Computed properties of NaAgCdS2 (P3m1)

This crystal was modelled from NaAgCdSe2 (P3m1; itself a constructed crystal) by replacing Se by S.

VASP relaxed the cell in r2SCAN, with PBE PAW potentials (Na_pv, S, Ag, Cd), a 450 eV cutoff, Gaussian smearing of 0.02 eV. A copy was also relaxed with the hybrid HSE06 (VASP) and PBEsol (VASP).

Computing times, on virtual CPUs of a shared Intel Xeon server
Method | k-points | One run
r2SCAN (VASP) | 7×7×4 | not given
r2SCAN (GPAW) | 7×7×4 | 1.8 min on 2 CPUs
PBEsol (VASP) | 7×7×4 | not given
TPSS (VASP) | 7×7×4 | not given
r2SCAN-L (VASP) | 7×7×4 | not given
CAM-B3LYP (VASP) | 4×4×2 | not given
HSE06 (VASP) | 4×4×2 | not given
RPA@r2SCAN (VASP) | n/a | not given
One run is the wall time to compute the 5-atom cell from scratch, at fixed geometry with those k-points, plus any analysis of its bands, orbitals and charges, which differs between methods. Semilocal runs correct the energies, forces and stresses of HSE06 (VASP) for a coarse k-mesh, and a single run's time leaves them out. The RPA's time for a cell covers about twenty starts of its program, on the primitive cell and several k-meshes, which count as one run.

The formation energy's elemental references include the S8 molecule. The HSE06 k-mesh is coarse, which can put its gap about 0.1 eV off.

Trigonal, P3m1 (No. 156), with a = 4.228 Å, c = 7.011 Å
Na 1a (0, 0, 0.995)
S 1b (1/3, 2/3, 0.738), 1c (2/3, 1/3, 0.227)
Ag 1b (1/3, 2/3, 0.300)
Cd 1c (2/3, 1/3, 0.597)

Cd has 4 S at 2.59 to 2.63 Å.

Property | r2SCAN | HSE06 | PBEsol
Band gap (eV) | 0.34 | 0.92 | 0.00
Formation energy (eV/atom) | −0.752 | −0.695 | −0.599
Volume per atom (Å³) | 21.71 | 22.13 | 21.20
Bulk modulus (GPa) | n/a | n/a | 38
Harmonic-mean electron mass (m_e) | 0.151 | n/a | n/a
Shear modulus (GPa) | n/a | n/a | 15

In r2SCAN the gap is direct; the valence edge is mainly S p and Ag d; the conduction edge is mainly S s and Cd s. CAM-B3LYP typically makes a semiconductor's gap 2.5 eV too wide. The hybrid CAM-B3LYP in the program VASP disagrees on the band gap, giving 3.66 eV.

At 0 K, PBEsol finds no imaginary vibration at the zone centre. The RPA's numerical error is about 5 meV per atom in a crystal with a clear gap and 15 in one without, or at times three times that, so it doesn't resolve smaller differences. In RPA@r2SCAN (VASP), at the r2SCAN geometry, this crystal's formation energy from the elements is −0.800 eV/atom.